Relaxed surfaces of Ca6BiO8 (Fm-3m)

Miller indices refer to the conventional cell with roughly a = 9.7 Å. A slab's termination, or an adsorbate's site, needn't be the most stable one. Unless it was free, the lattice is the bulk crystal's, which may come from another functional.

A (100) slab with H added as an adsorbate (Bi2Ca12HO16), relaxed in RPBE with the first 15 atoms held:
31
Lattice="6.9485 0 0 0 6.9485 0 0 0 22.5636" pbc="T T F"
O 0 0 6.197
Ca 1.667 1.667 6.513
Ca 5.282 1.667 6.513
Ca 1.667 5.282 6.513
Ca 5.282 5.282 6.513
O 3.474 0 6.559
O 0 3.474 6.559
O 3.474 3.474 6.55
Ca 3.474 0 8.89
O 1.86 1.86 8.89
O 5.089 1.86 8.89
Ca 0 3.474 8.89
Bi 3.474 3.474 8.89
O 1.86 5.089 8.89
O 5.089 5.089 8.89
O 3.482 3.48 11.146
Ca 1.728 1.728 11.326
Ca 5.222 5.221 11.334
Ca 5.206 1.729 11.406
O 6.929 3.477 11.384
Ca 1.73 5.205 11.407
O 3.478 6.928 11.383
O 0.048 0.047 11.765
O 5.317 1.604 13.706
O 1.908 1.909 13.72
O 1.605 5.318 13.706
O 5.35 5.351 13.729
Ca 6.853 3.485 13.769
Ca 3.484 6.852 13.769
H 2.584 2.585 13.912
Bi 6.865 6.866 13.979

A (100) slab with H added as an adsorbate (Bi2Ca12HO16), relaxed in RPBE with the first 15 atoms held:
31
Lattice="6.9485 0 0 0 6.9485 0 0 0 22.5636" pbc="T T F"
Bi 0 0 6.308
Ca 3.474 0 6.29
Ca 0 3.474 6.29
O 1.588 1.588 6.389
O 5.36 1.588 6.389
O 1.588 5.36 6.389
O 5.36 5.36 6.389
O 0 0 8.543
O 3.474 0 8.717
Ca 1.737 1.737 8.717
Ca 5.211 1.737 8.717
O 0 3.474 8.717
Ca 1.737 5.211 8.717
Ca 5.211 5.211 8.717
O 3.474 3.474 8.89
Bi 3.474 3.473 11.137
Ca 3.474 0 11.155
Ca 0 3.473 11.155
O 1.808 1.808 11.251
O 5.141 1.808 11.251
O 1.809 5.139 11.25
O 5.139 5.139 11.25
Ca 1.776 1.775 13.549
Ca 5.173 1.775 13.549
Ca 1.777 5.17 13.548
Ca 5.171 5.17 13.548
O 0 3.475 13.56
O 3.474 6.947 13.56
O 3.474 3.474 13.824
O 0 0.001 14.268
H 0 0.003 15.24
